Relaxed structures: In0.875Ga0.125P/In0.75Ga0.25As0.4375P0.5625 on AlP0.4375Sb0.5625(001)

Each layer is strained to the substrate's lattice, and an alloy is one quasirandom cell.

Bulk In0.75Ga0.25As0.4375P0.5625, strained in its (001) plane (7 As, 4 Ga, 12 In and 9 P atoms), relaxed in r2SCAN+rVV10:
32
Lattice="8.2845 0 0 0 8.2845 0 0 0 11.7279" pbc="T T T"
In 4.212 4.186 0.709
In 4.171 8.236 0.666
In 8.22 4.206 0.812
In 8.268 8.225 0.772
As 2.101 4.236 2.265
P 6.183 4.239 2.303
As 2.095 8.189 2.299
As 6.197 8.197 2.334
In 6.222 2.14 3.736
Ga 6.17 6.148 3.696
Ga 2.115 6.191 3.723
In 2.054 2.091 3.782
P 4.154 6.188 4.996
As 8.273 6.108 5.071
P 4.164 2.079 5.187
P 8.252 2.187 5.272
In 4.208 8.223 6.528
In 4.156 4.189 6.579
Ga 8.261 4.158 6.622
In 8.218 8.272 6.581
P 1.982 4.152 7.935
As 2.09 0.004 8.027
P 6.291 4.243 8.021
P 6.192 8.179 8.112
Ga 6.189 6.19 9.427
In 2.097 2.147 9.504
In 6.19 2.089 9.455
In 2.098 6.15 9.487
P 4.263 6.182 10.848
As 8.171 6.199 10.876
P 4.16 2.094 10.991
As 8.27 2.087 11.033

A superlattice of the two layers (11 As, 9 Ga, 39 In and 37 P atoms), relaxed in r2SCAN:
96
Lattice="8.2845 0 0 0 8.2845 0 0 0 34.9813" pbc="T T T"
In 0.012 4.139 0.692
Ga 4.135 4.161 0.686
In 0.002 8.278 0.678
In 4.141 8.252 0.666
P 6.112 4.153 2.044
P 2.074 -0.001 2.143
P 2.177 4.146 2.073
P 6.211 8.277 2.129
In 2.097 2.087 3.604
In 6.189 2.091 3.558
In 2.087 6.199 3.58
In 6.197 6.194 3.568
P 8.261 2.079 5.05
P 8.279 6.204 5.026
P 4.167 2.07 5.093
P 4.147 6.215 5.054
In 4.167 4.163 6.535
In 8.258 4.159 6.523
In 4.166 8.264 6.544
In 8.257 8.266 6.533
P 2.068 4.144 7.949
P 2.077 0.001 7.98
P 6.215 4.245 8.047
P 6.201 8.179 8.077
In 2.092 2.091 9.426
In 6.197 2.087 9.427
In 2.087 6.196 9.43
Ga 6.198 6.193 9.435
P 4.242 6.119 10.848
P 8.183 6.213 10.768
P 0.002 2.07 10.85
P 4.145 2.172 10.928
Ga 4.169 4.158 12.256
In 8.264 4.161 12.271
In 4.161 8.272 12.267
In 8.265 8.265 12.273
P 2.181 4.16 13.609
P 6.106 4.138 13.66
P 2.073 8.28 13.716
P 6.21 0.012 13.752
In 2.102 6.188 15.148
In 2.094 2.107 15.151
In 6.191 2.097 15.194
In 6.182 6.196 15.158
P 0.01 2.104 16.643
P 0.003 6.188 16.58
P 4.133 2.076 16.689
P 4.139 6.219 16.656
In 4.167 4.165 18.139
In 8.259 4.18 18.127
In 0.008 8.255 18.062
In 4.134 8.272 18.153
P 6.215 4.235 19.635
As 2.068 4.213 19.682
As 2.037 8.212 19.715
As 6.247 8.206 19.685
Ga 6.193 6.144 21.039
In 6.243 2.147 21.093
Ga 2.095 6.192 21.104
In 2.033 2.09 21.208
P 4.164 6.19 22.343
As 8.266 6.105 22.455
P 4.181 2.08 22.55
P 8.234 2.19 22.675
In 4.163 4.193 23.943
In 4.216 8.22 23.891
Ga 8.256 4.163 24.007
In 8.212 8.267 23.961
P 1.983 4.153 25.304
As 2.094 0.003 25.392
P 6.291 4.246 25.399
P 6.19 8.179 25.487
In 6.199 2.09 26.828
Ga 6.195 6.192 26.798
In 2.088 2.146 26.874
In 2.091 6.151 26.857
P 4.266 6.172 28.196
P 4.161 2.103 28.342
As 8.168 6.208 28.261
As 8.269 2.075 28.427
In 4.175 8.232 29.71
In 4.222 4.189 29.795
In 8.209 4.208 29.92
In 8.263 8.216 29.918
As 2.112 4.248 31.338
P 6.171 4.235 31.419
As 2.15 8.169 31.376
As 6.14 8.188 31.434
In 2.113 2.088 32.816
In 6.171 2.124 32.845
Ga 6.12 6.148 32.814
Ga 2.165 6.182 32.82
As 0.002 6.201 34.068
P 0.008 2.07 34.223
P 4.141 6.1 34.212
P 4.134 2.178 34.355
